Relaxed crystal structures

FeBr2 (P-3m1), relaxed in r2SCAN+rVV10:
{"group": "P-3m1", "cell": {"a": 3.735, "c": 6.191}, "sites": [["Fe", "1a", 0, 0, 0], ["Br", "2d", "1/3", "2/3", 0.2392]]}

CoCl2 (P-3m1), relaxed in r2SCAN+rVV10:
{"group": "P-3m1", "cell": {"a": 3.525, "c": 5.684}, "sites": [["Co", "1a", 0, 0, 0], ["Cl", "2d", "1/3", "2/3", 0.2328]]}

MnO2 (P-3m1), relaxed in r2SCAN+U:
{"group": "P-3m1", "cell": {"a": 2.868, "c": 4.68}, "sites": [["Mn", "1a", 0, 0, 0], ["O", "2d", "1/3", "2/3", 0.2022]]}

GdI2 (P2/c), relaxed in r2SCAN+rVV10:
{"group": "P2/c", "cell": {"a": 7.394, "b": 4.238, "c": 7.023, "beta": 91.51}, "sites": [["Gd", "2e", 0, 0.2254, 0.25], ["I", "4g", 0.2689, 0.2666, 0.9168]]}

VI2 (P-3m1), relaxed in r2SCAN+U:
{"group": "P-3m1", "cell": {"a": 4.134, "c": 7.057}, "sites": [["V", "1a", 0, 0, 0], ["I", "2d", "1/3", "2/3", 0.228]]}

MnS2 (P-3m1), relaxed in r2SCAN+rVV10:
{"group": "P-3m1", "cell": {"a": 3.358, "c": 5.628}, "sites": [["Mn", "1a", 0, 0, 0], ["S", "2d", "1/3", "2/3", 0.232]]}

CoF2 (P-3m1), relaxed in r2SCAN+rVV10:
{"group": "P-3m1", "cell": {"a": 3.139, "c": 4.149}, "sites": [["Co", "1a", 0, 0, 0], ["F", "2d", "1/3", "2/3", 0.2274]]}
